Relaxed point defects in CuSCa2AlO3 (P4/nmm)

Each is one defect in a periodic cell, named by the atoms that it adds and removes. Nearby atoms may have rearranged, and its site needn't be the most stable one. Unless it was free, the lattice is the bulk crystal's, which may come from another functional.

Al in place of one O atom (Al17Ca32Cu16O47S16, charge -1, atomic moments summing to 0.7 μB), loosely relaxed in r2SCAN:
128
Lattice="7.3698 7.3698 0 -7.3698 7.3698 0 0 0 15.0534" pbc="T T T"
Cu 0.921 2.77 0.006
Cu -4.597 8.289 0.03
Cu -0.905 8.285 0.009
Cu 2.749 8.289 0.004
Cu 6.435 8.283 0.029
Cu 0.913 13.8 -0.001
S 0.922 11.934 1.448
S -2.755 4.598 1.474
S 0.922 4.629 1.47
S 4.599 4.599 1.475
S -6.45 8.288 1.454
S -2.732 8.289 1.462
S 0.924 8.289 1.514
S 4.575 8.289 1.462
Ca 2.783 2.784 2.849
Ca -4.564 6.409 2.808
Ca 6.409 6.41 2.811
Ca -0.937 2.783 2.851
Ca -0.919 6.446 2.876
Ca 2.764 6.447 2.877
Ca -0.925 10.129 2.871
Ca 2.77 10.129 2.871
O -4.557 8.27 4.127
O 6.405 8.269 4.134
O 0.923 13.742 4.072
O 0.924 2.795 4.185
O 0.922 6.451 4.332
O -0.923 8.293 4.347
O 2.767 8.294 4.346
O 0.922 10.132 4.338
O -2.763 2.771 4.387
O -0.929 4.615 4.396
O 2.774 4.615 4.396
O -2.751 6.437 4.378
O 4.596 6.438 4.38
Al -6.444 8.23 4.445
O -2.762 10.142 4.387
O -0.932 11.962 4.374
O 2.777 11.961 4.374
Al 0.923 11.989 4.646
Al -2.767 4.61 4.69
Al 0.923 4.589 4.678
Al -2.784 8.287 4.665
Al 0.922 8.291 4.667
Al 4.629 8.288 4.667
Al -2.758 11.98 4.691
Ca -1.059 2.905 6.33
Ca -4.517 6.353 6.299
Ca -0.904 6.47 6.258
Ca 2.75 6.47 6.258
Ca -0.905 10.123 6.253
Ca 2.749 10.122 6.253
Ca -4.468 10.27 6.326
Ca -1.008 13.721 6.301
O -2.786 4.615 6.495
O 0.922 4.699 6.473
O -2.726 8.292 6.466
O 0.923 8.296 6.475
O 4.566 8.293 6.468
O -2.739 11.984 6.495
O 0.922 11.955 6.453
Al 0.916 1.007 6.816
O -0.952 6.437 8.549
O 2.798 6.435 8.547
O -1.155 2.945 8.629
O -4.515 6.321 8.626
O -0.921 10.143 8.557
O 2.765 10.146 8.557
O -4.374 10.305 8.627
O -1.012 13.684 8.627
Ca 0.92 4.513 8.733
Ca -2.817 8.303 8.745
Ca 4.663 8.305 8.744
Ca 0.922 12.022 8.747
Ca -2.789 4.627 8.794
Ca 0.924 8.29 8.786
Ca -2.738 11.993 8.794
Ca -6.446 8.263 9.316
Al -0.923 6.444 10.343
Al 2.768 6.444 10.341
Al -0.987 2.821 10.395
Al -4.562 6.401 10.41
Al -0.916 10.129 10.358
Al 2.761 10.13 10.357
Al -4.539 10.188 10.394
Al -0.963 13.769 10.41
O 0.923 6.447 10.641
O 0.922 2.785 10.654
O -2.751 6.446 10.742
O 4.596 6.445 10.742
O -4.591 8.299 10.702
O -0.914 8.284 10.658
O 2.76 8.284 10.656
O 6.435 8.3 10.699
O 0.923 10.12 10.67
O -0.914 11.955 10.748
O 2.759 11.956 10.745
O 0.922 13.809 10.742
O -0.927 4.629 10.764
O 2.772 4.627 10.76
O -2.731 10.132 10.776
O 4.575 10.134 10.777
Ca -2.766 4.606 12.219
Ca 0.922 4.629 12.174
Ca -2.736 8.287 12.185
Ca 0.923 8.281 12.153
Ca 4.58 8.288 12.183
Ca 0.922 11.946 12.191
Ca -2.76 11.975 12.218
Ca 0.921 0.925 12.309
S -0.915 2.758 13.549
S 2.757 2.757 13.546
S 6.447 6.45 13.547
S -0.907 6.457 13.546
S 2.751 6.456 13.547
S -0.911 10.116 13.547
S 2.755 10.117 13.543
S -4.607 6.45 13.553
Cu -0.92 4.611 15.039
Cu 2.763 4.603 15.04
Cu -2.755 6.444 15.02
Cu 4.6 6.442 15.02
Cu 0.921 6.461 15.039
Cu -2.764 10.13 15.017
Cu 0.923 10.113 15.029
Cu 4.599 10.131 15.017
Cu -0.93 11.966 15.037
Cu 2.769 11.961 15.039

Al in place of one O atom (Al17Ca32Cu16O47S16, charge -3), loosely relaxed in r2SCAN:
128
Lattice="7.3698 7.3698 0 -7.3698 7.3698 0 0 0 15.0534" pbc="T T T"
Cu -4.608 8.291 0.009
Cu -0.909 8.29 0.022
Cu 6.423 8.285 0.029
S 0.914 0.92 1.428
S 0.914 4.636 1.447
S 4.558 8.292 1.437
S 0.913 11.949 1.449
S -2.78 4.615 1.462
S 4.59 4.599 1.462
S -2.756 8.291 1.465
S 0.916 8.294 1.496
Ca -0.982 2.809 2.833
Ca 6.389 6.407 2.835
Ca 2.751 2.771 2.856
Ca -4.62 6.444 2.856
Ca 2.76 6.438 2.866
Ca -0.942 6.452 2.869
Ca -0.942 10.132 2.87
Ca 2.76 10.146 2.867
O 6.332 8.294 4.038
O 0.873 2.836 4.111
O 0.873 13.751 4.117
O -4.593 8.293 4.189
O -2.776 6.458 4.344
O 0.913 6.458 4.284
O -0.928 8.292 4.325
O 2.749 8.292 4.261
O -2.775 10.128 4.346
O 0.913 10.126 4.287
O -0.962 4.648 4.377
O 2.749 4.604 4.362
O 4.572 6.419 4.394
O 4.571 10.167 4.394
O -0.961 11.937 4.376
O 2.748 11.98 4.359
Al 0.832 0.925 4.54
Al 0.92 8.292 4.638
Al -2.8 4.636 4.71
Al 0.902 4.605 4.654
Al 4.571 4.581 4.711
Al -2.794 8.292 4.66
Al 4.596 8.293 4.665
Al 0.902 11.98 4.654
Ca -1.017 2.936 6.335
Ca -0.919 6.471 6.267
Ca 2.744 6.452 6.268
Ca -0.919 10.113 6.266
Ca 2.743 10.133 6.268
Ca -1.011 13.651 6.337
O 0.885 4.764 6.445
Ca -4.571 6.459 6.351
O 0.92 8.293 6.449
O 4.379 8.294 6.443
Ca -4.567 10.127 6.351
O 0.886 11.828 6.446
O -2.809 4.668 6.501
O -2.687 8.293 6.46
O -2.806 11.919 6.501
Al 0.72 0.929 6.854
O -1.15 3.073 8.643
O 2.768 6.373 8.553
O -0.94 6.47 8.572
Ca 4.883 8.291 8.624
O -0.935 10.112 8.573
O 2.764 10.21 8.554
O -1.143 13.509 8.645
Ca 0.926 4.451 8.69
O -4.398 6.354 8.693
Ca -2.802 8.29 8.747
O -4.391 10.228 8.691
Ca 0.926 12.118 8.696
Ca -2.795 4.646 8.782
Ca 0.942 8.29 8.776
Ca -2.794 11.938 8.782
Ca -6.286 8.285 9.3
Al 2.784 6.446 10.337
Al 2.784 10.135 10.338
Al -0.964 2.833 10.385
Al -0.898 6.445 10.366
Al -0.898 10.135 10.366
Al -0.964 13.747 10.388
Al -4.52 6.398 10.461
Al -4.519 10.182 10.459
O -0.915 0.921 10.627
O 2.765 8.291 10.641
O 0.935 2.79 10.702
O 0.942 6.456 10.676
O -0.889 8.29 10.689
O 0.942 10.126 10.677
O 0.935 13.789 10.708
O -4.578 4.588 10.785
O -0.903 4.636 10.808
O 2.792 4.623 10.784
O -2.711 6.448 10.811
O 4.599 6.444 10.784
O -4.55 8.29 10.813
O -2.711 10.132 10.811
O 4.598 10.137 10.785
O -0.903 11.944 10.808
Ca 0.945 8.291 12.149
Ca 4.594 8.291 12.146
Ca -2.742 4.597 12.231
Ca 0.938 4.636 12.181
Ca -2.699 8.291 12.219
Ca 0.938 11.944 12.183
Ca -2.743 11.983 12.231
Ca 0.916 0.921 12.266
S -0.915 2.752 13.543
S 2.762 2.763 13.545
S -4.607 6.445 13.548
S 2.761 6.464 13.541
S 6.453 6.459 13.538
S 2.76 10.118 13.539
S -0.898 6.462 13.56
S -0.9 10.121 13.563
Cu -2.768 2.772 15.015
Cu 0.913 2.772 15.048
Cu -0.927 4.613 15.036
Cu 2.759 4.603 15.025
Cu 4.604 6.44 15.015
Cu -2.76 6.454 15.023
Cu 0.931 6.466 15.034
Cu 2.749 8.295 15.04
Cu -2.764 10.126 15.023
Cu 0.93 10.122 15.035
Cu -0.929 11.975 15.036
Cu 2.757 11.969 15.028
Cu 0.906 13.806 15.044

Al in place of one O atom (Al17Ca32Cu16O47S16, charge +2, atomic moments summing to 0.4 μB), relaxed in r2SCAN:
128
Lattice="7.3698 7.3698 0 -7.3698 7.3698 0 0 0 15.0534" pbc="T T T"
Cu 0.924 2.758 0.035
Cu -6.452 6.454 0.037
Cu -4.589 8.291 0.032
Cu -0.894 8.298 0.004
Cu 2.773 8.288 0.03
Cu 6.436 8.283 0.023
S -2.738 4.575 1.482
S 0.935 4.624 1.496
S -2.727 8.289 1.465
S 0.944 8.288 1.515
S 0.933 11.943 1.482
S -2.744 11.99 1.491
S 0.887 0.921 1.622
S 4.65 8.284 1.561
Ca -0.939 2.846 2.823
Ca -4.492 6.349 2.752
Ca -4.507 10.21 2.772
Ca -0.948 13.717 2.808
Ca -0.887 6.449 2.857
Ca 2.774 6.473 2.885
Ca -0.891 10.123 2.854
Ca 2.78 10.096 2.88
O -6.398 6.432 4.143
Al -6.252 8.254 4.097
O -4.488 8.273 4.107
O 0.969 2.723 4.236
O -2.685 2.713 4.415
O -0.916 4.592 4.386
O 2.781 4.618 4.369
O -2.733 6.432 4.354
O 0.924 6.435 4.407
O 4.671 6.485 4.413
O -0.907 8.289 4.362
O 2.756 8.289 4.388
O -2.743 10.139 4.357
O 0.924 10.14 4.401
O 2.791 11.943 4.358
O -0.923 11.977 4.384
Al -2.742 8.285 4.63
Al -2.772 4.619 4.665
Al 0.937 4.579 4.681
Al 0.926 8.288 4.697
Al -2.775 11.955 4.664
Al 0.941 11.991 4.659
Al 4.575 8.286 4.831
O -0.723 0.888 4.947
Ca -0.919 10.069 6.248
Ca -4.499 6.38 6.267
Ca -0.918 6.515 6.254
Ca 2.698 6.473 6.305
Ca 2.701 10.11 6.302
Ca -4.481 10.203 6.274
Ca -1.139 13.446 6.345
Al 0.372 0.962 6.385
Ca -1.163 3.15 6.376
O -2.799 8.288 6.442
O 0.91 4.509 6.477
O -2.82 4.677 6.487
O 0.887 8.294 6.504
O -2.804 11.911 6.487
O 0.916 12.084 6.459
O 4.393 8.29 6.584
O -0.937 6.439 8.543
O -0.926 10.148 8.535
O -1.03 2.931 8.591
O 2.74 6.381 8.555
O -4.619 6.486 8.564
O -4.613 10.109 8.563
O 2.737 10.204 8.557
O -0.976 13.717 8.562
Ca -2.804 4.643 8.84
Ca 0.905 4.606 8.79
Ca 4.573 4.579 8.836
Ca -2.784 8.296 8.776
Ca 0.908 8.291 8.813
Ca 4.596 8.307 8.816
Ca 0.915 11.993 8.78
Ca -6.416 8.3 9.123
Al 2.748 6.441 10.347
Al -0.927 6.455 10.35
Al -0.924 10.136 10.341
Al -0.967 2.814 10.376
Al 2.768 2.778 10.373
Al -4.607 6.449 10.373
Al 6.415 6.423 10.36
Al 2.745 10.15 10.352
O 2.758 8.294 10.631
O 6.424 8.302 10.627
O 0.897 2.77 10.671
O -4.621 4.628 10.692
O -0.939 4.633 10.742
O 2.756 4.596 10.696
O 4.589 6.442 10.689
O -2.776 6.464 10.67
O 0.915 6.451 10.672
O -4.626 8.3 10.726
O -0.923 8.295 10.655
O -2.77 10.132 10.669
O 0.914 10.138 10.673
O 4.577 10.151 10.718
O -0.934 11.968 10.705
O 0.899 13.833 10.682
Ca 0.9 0.928 12.247
Ca -2.778 4.621 12.205
Ca 0.913 4.62 12.187
Ca 4.601 4.603 12.195
Ca -2.755 8.297 12.178
Ca 0.919 8.294 12.167
Ca 4.587 8.293 12.171
Ca 0.91 11.972 12.181
S -0.915 10.131 13.543
S -0.91 2.745 13.581
S 2.746 2.755 13.592
S -4.629 6.461 13.594
S -0.914 6.457 13.553
S 2.772 6.463 13.559
S 6.457 6.464 13.574
S 2.767 10.117 13.558
Cu -0.91 4.611 15.029
Cu 2.78 4.622 15.039
Cu -2.746 6.44 15.018
Cu 0.93 6.462 15.029
Cu 4.602 6.461 15.032
Cu -2.74 10.146 15.019
Cu 0.929 10.124 15.026
Cu 4.597 10.103 15.028
Cu -0.911 11.97 15.028
Cu 2.774 11.961 15.032

Al in place of one O atom (Al17Ca32Cu16O47S16, charge +4, atomic moments summing to 0.4 μB), loosely relaxed in r2SCAN:
128
Lattice="7.3698 7.3698 0 -7.3698 7.3698 0 0 0 15.0534" pbc="T T T"
Cu -4.603 4.604 0.023
Cu 2.766 4.6 0.022
S -2.748 4.601 1.509
S 0.906 4.613 1.507
S -6.438 8.291 1.509
S -2.774 8.292 1.508
S 0.896 8.291 1.486
S 4.631 8.292 1.482
S -2.748 11.982 1.509
S 0.906 11.97 1.507
Ca 2.763 2.819 2.734
Ca -4.606 6.393 2.733
Ca -0.901 2.744 2.823
Ca -0.942 6.468 2.824
Ca 2.763 6.493 2.82
Ca 6.469 6.469 2.824
Ca -0.941 10.114 2.824
Ca 2.764 10.089 2.821
O -2.722 2.733 4.341
O -0.922 4.607 4.344
O 2.763 4.683 4.335
O 0.879 6.48 4.34
O 4.648 6.48 4.341
O 0.88 10.102 4.341
O 2.763 11.9 4.335
O -0.921 11.977 4.344
O 1.039 2.727 4.4
O -6.328 6.486 4.399
O -2.884 6.487 4.399
O 2.764 8.291 4.379
O -2.883 10.097 4.4
O -0.873 0.921 4.567
Al -2.751 4.557 4.618
Al 0.908 4.656 4.619
Al 4.619 4.656 4.619
O -0.97 8.291 4.571
Al 0.908 11.927 4.619
Al 0.904 0.922 4.728
Al -2.747 8.292 4.728
Al 0.917 8.291 4.702
Al 4.611 8.291 4.702
Ca 2.764 3.194 6.1
Ca -4.606 6.019 6.1
Ca 2.763 6.543 6.246
Ca 2.765 10.038 6.246
Ca -1.027 2.835 6.253
Ca -0.815 6.378 6.253
Ca 6.342 6.378 6.254
Ca -0.815 10.204 6.253
O -2.756 4.585 6.451
O 0.911 4.629 6.451
O 4.613 4.629 6.451
O -6.062 8.292 6.531
O -3.153 8.29 6.53
O 0.969 8.292 6.502
O 4.561 8.291 6.502
O 0.914 11.953 6.452
Al -4.607 8.291 7.502
O -4.605 6.811 8.441
O -4.607 9.77 8.442
O -0.988 2.746 8.548
O 2.766 6.441 8.512
O -0.854 6.465 8.547
O 6.381 6.465 8.548
O -0.851 10.114 8.547
O 2.765 10.14 8.513
Ca -2.716 4.551 8.8
Ca 0.874 4.659 8.8
Ca 4.654 4.66 8.8
Ca 1.008 8.29 8.785
Ca 4.521 8.291 8.786
Ca 0.876 11.923 8.8
Ca 0.524 0.92 8.966
Ca -2.367 8.291 8.964
Al 2.764 6.419 10.312
Al -4.606 6.538 10.304
Al -4.606 10.043 10.304
Al 2.764 10.162 10.313
Al -0.98 2.785 10.382
Al -0.862 6.427 10.38
Al 6.39 6.427 10.382
Al -0.862 10.154 10.381
O 2.763 4.51 10.476
O -4.606 4.702 10.477
O 0.894 2.718 10.57
O -6.476 6.493 10.571
O -2.736 6.493 10.569
O 2.764 8.29 10.605
O -2.736 10.088 10.569
O -2.802 2.814 10.686
O -0.921 4.606 10.652
O 0.961 6.399 10.684
O 4.567 6.398 10.684
O -0.836 8.29 10.681
O 6.362 8.291 10.682
O 0.961 10.182 10.684
O -0.921 11.975 10.651
O -4.606 8.291 10.783
Ca 0.905 0.921 12.216
Ca -2.786 4.647 12.168
Ca 0.943 4.566 12.168
Ca -2.747 8.29 12.216
Ca 0.969 8.29 12.187
Ca 4.558 8.291 12.188
Ca -2.787 11.935 12.167
Ca 0.943 12.016 12.168
S -0.923 2.772 13.523
S 2.764 2.771 13.549
S -0.921 6.441 13.521
S 2.763 6.426 13.545
S -0.919 10.142 13.522
S 2.763 10.155 13.542
S -0.924 13.811 13.521
S -4.607 6.44 13.553
Cu -0.916 0.919 15.019
Cu 0.912 2.764 15.025
Cu -0.923 4.609 15.033
Cu -2.753 6.447 15.027
Cu 4.604 6.448 15.021
Cu 0.921 6.453 15.021
Cu -4.608 8.294 15.026
Cu -0.922 8.288 15.019
Cu -2.75 10.139 15.025
Cu 0.923 10.132 15.02
Cu 4.602 10.135 15.021
Cu -0.923 11.978 15.033
Cu 0.905 13.817 15.026
Cu 2.761 8.294 15.05

Al in place of one O atom (Al17Ca32Cu16O47S16, charge -2, atomic moments summing to 0.4 μB), loosely relaxed in r2SCAN:
128
Lattice="7.3698 7.3698 0 -7.3698 7.3698 0 0 0 15.0534" pbc="T T T"
Cu -4.608 8.291 0.017
Cu -0.905 8.291 0.021
Cu 6.421 8.285 0.03
S 0.912 0.92 1.437
S 4.555 8.291 1.439
S -2.778 4.613 1.469
S 0.913 4.635 1.456
S 4.589 4.597 1.468
S -2.75 8.29 1.467
S 0.916 8.293 1.506
S 0.912 11.946 1.455
Ca -0.98 2.809 2.829
Ca -4.616 6.438 2.846
Ca 6.386 6.401 2.825
Ca 2.75 2.77 2.851
Ca 2.754 6.438 2.87
Ca -0.934 6.452 2.873
Ca -0.935 10.13 2.873
Ca 2.755 10.144 2.87
O 6.329 8.289 4.024
O 0.873 13.76 4.135
O 0.873 2.816 4.151
O -4.593 8.288 4.18
O 0.913 6.45 4.331
O -0.926 8.292 4.339
O 2.746 8.292 4.268
O 0.914 10.133 4.332
O -2.795 2.796 4.405
O -0.957 4.641 4.38
O 2.747 4.597 4.366
O 4.572 6.417 4.404
O -2.773 6.456 4.351
O -2.776 10.126 4.352
O -0.958 11.941 4.38
O 2.748 11.984 4.365
Al 0.834 0.913 4.492
Al -2.799 4.637 4.702
Al 0.905 4.594 4.667
Al 4.57 4.577 4.702
Al -2.794 8.291 4.656
Al 0.92 8.292 4.656
Al 4.596 8.291 4.661
Al 0.905 11.988 4.664
Ca -1.034 2.957 6.319
Ca -4.554 6.45 6.335
Ca -0.917 6.472 6.262
Ca 2.747 6.457 6.264
Ca -4.549 10.137 6.339
Ca -0.92 10.111 6.261
Ca 2.748 10.126 6.264
Ca -1.03 13.63 6.315
O 4.381 8.292 6.443
O -2.799 4.666 6.498
O 0.886 4.677 6.464
O -2.709 8.292 6.461
O 0.92 8.293 6.466
O -2.797 11.919 6.499
O 0.887 11.915 6.463
Al 0.7 0.931 6.826
O 2.765 6.373 8.548
O 2.76 10.21 8.55
O -1.095 3.07 8.629
O -0.935 6.469 8.568
Ca 4.886 8.293 8.627
O -0.929 10.115 8.569
O -1.08 13.52 8.627
Ca 0.928 4.549 8.74
O -4.453 6.35 8.67
O -4.439 10.24 8.67
Ca 0.926 12.026 8.743
Ca -2.79 4.645 8.786
Ca -2.806 8.293 8.755
Ca 0.943 8.291 8.782
Ca -2.785 11.944 8.785
Ca -6.309 8.29 9.318
Al 2.792 6.453 10.335
Al 2.79 10.13 10.337
Al -0.953 2.841 10.383
Al -4.535 6.395 10.446
Al -0.905 6.453 10.366
Al -0.904 10.129 10.367
Al -4.532 10.19 10.446
Al -0.95 13.745 10.383
O -0.912 0.923 10.62
O 2.773 8.291 10.645
O 0.934 2.793 10.709
O 0.942 6.459 10.658
O -0.897 8.291 10.692
O 0.942 10.123 10.662
O 0.934 13.793 10.717
O -2.763 2.772 10.76
O -4.584 4.585 10.773
O -0.901 4.645 10.801
O 2.789 4.63 10.776
O -2.724 6.449 10.777
O 4.61 6.442 10.754
O -4.556 8.293 10.792
O -2.721 10.135 10.781
O -0.899 11.939 10.797
Ca 4.603 8.291 12.142
Ca -2.745 4.601 12.226
Ca 0.939 4.642 12.191
Ca -2.712 8.291 12.213
Ca 0.946 8.291 12.152
Ca 0.938 11.941 12.192
Ca -2.743 11.983 12.225
Ca 0.919 0.922 12.283
S -0.916 2.756 13.545
S 2.764 2.764 13.547
S 2.761 6.464 13.54
S 6.452 6.457 13.54
S 2.76 10.118 13.537
S -4.606 6.446 13.552
S -0.901 6.464 13.558
S -0.902 10.12 13.559
Cu -2.77 2.772 15.015
Cu -0.928 4.615 15.038
Cu 2.759 4.605 15.029
Cu 4.602 6.44 15.016
Cu -2.759 6.453 15.025
Cu 0.931 6.468 15.035
Cu 2.748 8.295 15.042
Cu -2.764 10.126 15.023
Cu 0.93 10.12 15.034
Cu -0.931 11.971 15.037
Cu 2.759 11.966 15.031
Cu 0.905 13.803 15.048
Cu 0.912 2.773 15.051

Al in place of one S atom (Al17Ca32Cu16O48S15, charge +1), loosely relaxed in r2SCAN:
128
Lattice="7.3698 7.3698 0 -7.3698 7.3698 0 0 0 15.0534" pbc="T T T"
Cu -4.594 4.596 0.016
Cu -0.935 4.614 0.014
Cu 2.781 4.615 0.017
Cu 0.914 6.423 0.039
Cu -0.945 8.285 0.025
Cu 2.777 8.288 0.028
Cu 0.918 10.151 0.041
Cu -0.931 11.974 0.012
Al 0.921 0.92 1.416
S 0.922 4.452 1.444
S 0.923 12.129 1.444
S -2.763 4.604 1.52
S 4.61 4.609 1.519
S -2.925 8.291 1.455
S 0.917 8.288 1.483
S 4.768 8.294 1.456
Ca -0.936 6.438 2.902
Ca 2.778 6.437 2.902
Ca -0.936 10.145 2.902
Ca 2.778 10.144 2.902
Ca -0.948 2.792 2.986
Ca 2.792 2.793 2.985
Ca -4.578 6.421 2.986
Ca 6.422 6.421 2.986
O 0.921 6.447 4.344
O -0.925 8.291 4.344
O 2.767 8.291 4.343
O 0.921 10.136 4.343
O -0.924 4.619 4.415
O 2.767 4.619 4.415
O -2.754 6.446 4.418
O 4.597 6.446 4.417
O -2.754 10.137 4.418
O 4.597 10.137 4.418
O -0.924 11.965 4.416
O 2.767 11.964 4.415
O 0.921 2.791 4.458
O -4.582 8.292 4.458
O 6.424 8.292 4.459
O 0.921 13.792 4.46
Al 0.921 0.922 4.682
Al 0.921 8.292 4.688
Al -2.764 4.606 4.763
Al 0.922 4.625 4.752
Al 4.606 4.606 4.763
Al -2.748 8.292 4.752
Al 4.59 8.291 4.752
Al 0.922 11.958 4.752
Ca -0.902 2.747 6.301
Ca 2.745 2.747 6.301
Ca -4.622 6.466 6.302
Ca -0.916 6.454 6.308
Ca 2.761 6.453 6.308
Ca 6.466 6.467 6.301
Ca -0.917 10.129 6.308
Ca 2.761 10.13 6.308
O 0.923 0.923 6.508
O -2.762 4.608 6.541
O 4.607 4.607 6.541
O 0.92 4.668 6.534
O -2.705 8.291 6.534
O 0.923 8.293 6.481
O 4.545 8.292 6.534
O 0.921 11.915 6.534
O -0.913 2.757 8.554
O 2.756 2.755 8.554
O -4.613 6.457 8.554
O -0.905 6.465 8.558
O 2.749 6.466 8.559
O 6.456 6.455 8.554
O -0.904 10.117 8.558
O 2.747 10.116 8.559
Ca 0.921 0.922 8.781
Ca -2.764 4.607 8.795
Ca 0.921 4.613 8.794
Ca 4.607 4.606 8.795
Ca -2.758 8.291 8.794
Ca 0.922 8.292 8.771
Ca 4.601 8.291 8.794
Ca 0.922 11.969 8.794
Al -0.919 2.762 10.344
Al 2.762 2.761 10.343
Al -4.608 6.45 10.344
Al -0.916 6.453 10.343
Al 2.76 6.453 10.344
Al 6.451 6.451 10.343
Al -0.917 10.129 10.343
Al 2.759 10.129 10.344
O 0.921 2.767 10.676
O -0.921 4.609 10.66
O 2.764 4.609 10.66
O -2.76 6.448 10.66
O 4.604 6.448 10.66
O 0.922 6.452 10.685
O -4.603 8.291 10.677
O -0.918 8.291 10.685
O 2.762 8.291 10.687
O 6.446 8.291 10.677
O -2.761 10.134 10.66
O 0.921 10.13 10.686
O 4.603 10.134 10.66
O -0.921 11.973 10.66
O 2.764 11.972 10.66
O 0.922 13.815 10.675
Ca 0.922 0.922 12.142
Ca -2.764 4.606 12.146
Ca 0.921 4.62 12.148
Ca 4.607 4.606 12.146
Ca -2.75 8.291 12.146
Ca 4.593 8.291 12.146
Ca 0.921 11.962 12.148
Ca 0.921 8.29 12.174
S -0.953 2.799 13.501
S 2.793 2.798 13.502
S -4.576 6.413 13.501
S -0.946 13.79 13.502
S -0.923 6.444 13.57
S 2.763 6.446 13.575
S -0.922 10.136 13.574
S 2.76 10.134 13.573
Cu -0.864 0.927 14.885
Cu 0.919 2.703 14.886
Cu -6.445 6.514 14.884
Cu -4.659 8.289 14.885
Cu -2.752 6.444 15.048
Cu 4.601 6.451 15.047
Cu -2.753 10.14 15.046
Cu 4.589 10.134 15.045

Al in place of one S atom (Al17Ca32Cu16O48S15, charge +3), loosely relaxed in r2SCAN:
128
Lattice="7.3698 7.3698 0 -7.3698 7.3698 0 0 0 15.0534" pbc="T T T"
Cu -0.956 4.647 0.014
Cu 2.792 4.642 0.016
Cu -2.719 6.42 -0.001
Cu 0.917 6.443 0.04
Cu -0.934 8.285 0.025
Cu 2.771 8.29 0.023
Cu 0.92 10.137 0.038
Cu -0.958 11.93 0.013
Cu 2.79 11.924 0.018
Al 0.921 0.924 1.165
S 0.919 4.545 1.476
S -2.766 4.603 1.523
S 4.605 4.604 1.523
S -2.846 8.289 1.492
S 0.92 8.292 1.48
S 4.687 8.289 1.491
S 0.919 12.033 1.476
Ca -0.926 6.451 2.925
Ca 2.77 6.451 2.925
Ca -0.926 10.133 2.925
Ca 2.77 10.132 2.925
Ca -0.983 2.834 2.956
Ca 2.828 2.834 2.956
Ca -4.542 6.381 2.956
Ca -0.982 13.752 2.955
O -0.912 0.923 4.311
O 0.923 2.767 4.322
O -6.447 6.449 4.323
O -4.612 8.293 4.31
O -2.766 2.767 4.416
O -0.924 4.619 4.413
O 2.768 4.62 4.413
O -2.759 6.446 4.416
O 0.922 6.448 4.373
O 4.605 6.447 4.415
O -0.929 8.292 4.375
O 2.774 8.292 4.375
O -2.759 10.138 4.416
O 0.922 10.139 4.372
O -0.924 11.967 4.413
O 2.768 11.965 4.413
Al 0.923 0.923 4.698
Al 0.922 4.609 4.735
Al -2.77 8.292 4.733
Al 0.923 8.293 4.72
Al 4.616 8.292 4.733
Al 0.922 11.977 4.735
Al -2.763 4.607 4.761
Al 4.607 4.608 4.761
Ca -0.92 2.77 6.314
Ca 2.766 2.769 6.314
Ca -4.604 6.446 6.314
Ca -0.923 6.45 6.299
Ca 2.768 6.45 6.299
Ca -0.922 10.135 6.299
Ca 2.767 10.134 6.299
Ca -0.92 13.816 6.314
O 0.924 0.925 6.479
O -2.763 4.608 6.537
O 0.923 4.579 6.516
O 4.609 4.609 6.537
O -2.803 8.293 6.514
O 0.923 8.293 6.505
O 4.648 8.292 6.514
O 0.922 12.004 6.516
O -0.909 2.754 8.56
O 2.754 2.754 8.56
O -0.928 6.445 8.552
O 2.772 6.446 8.552
O -4.616 6.46 8.559
O 6.46 6.46 8.56
O -0.927 10.139 8.552
O 2.771 10.138 8.551
Ca 0.923 0.923 8.763
Ca -2.762 4.607 8.788
Ca 0.922 4.607 8.78
Ca 4.608 4.608 8.788
Ca -2.766 8.292 8.778
Ca 0.923 8.292 8.778
Ca 4.609 8.292 8.778
Ca 0.922 11.977 8.78
Al -0.916 2.762 10.342
Al 2.76 2.761 10.342
Al -4.609 6.453 10.341
Al -0.92 6.451 10.336
Al 2.765 6.451 10.337
Al 6.454 6.453 10.342
Al -0.92 10.134 10.337
Al 2.764 10.133 10.336
O -0.922 0.922 10.694
O -2.759 2.767 10.684
O 0.922 2.767 10.694
O -4.603 4.609 10.683
O -0.923 4.605 10.684
O 2.767 4.605 10.683
O -6.447 6.447 10.694
O -2.766 6.447 10.684
O 4.611 6.447 10.685
O 0.922 6.451 10.668
O -4.604 8.292 10.696
O -0.92 8.292 10.67
O 2.764 8.292 10.671
O -2.766 10.137 10.684
O 0.922 10.133 10.668
O -0.923 11.979 10.685
Ca 0.922 0.922 12.123
Ca -2.763 4.606 12.14
Ca 0.921 4.632 12.129
Ca 4.606 4.606 12.14
Ca -2.737 8.291 12.127
Ca 0.922 8.292 12.148
Ca 4.582 8.293 12.127
Ca 0.922 11.951 12.129
S 2.743 2.749 13.616
S -0.907 2.752 13.616
S -0.923 6.445 13.563
S 2.759 6.446 13.565
S -4.626 6.455 13.618
S -0.921 10.132 13.565
S 2.76 10.133 13.561
S -0.906 13.828 13.616
Cu 0.915 2.879 14.973
Cu -4.478 8.286 14.963
Cu 6.317 8.29 14.962
Cu -2.72 10.154 15.049
Cu 4.551 10.151 15.048
Cu 0.918 13.697 14.974
Cu 4.553 6.42 15.05
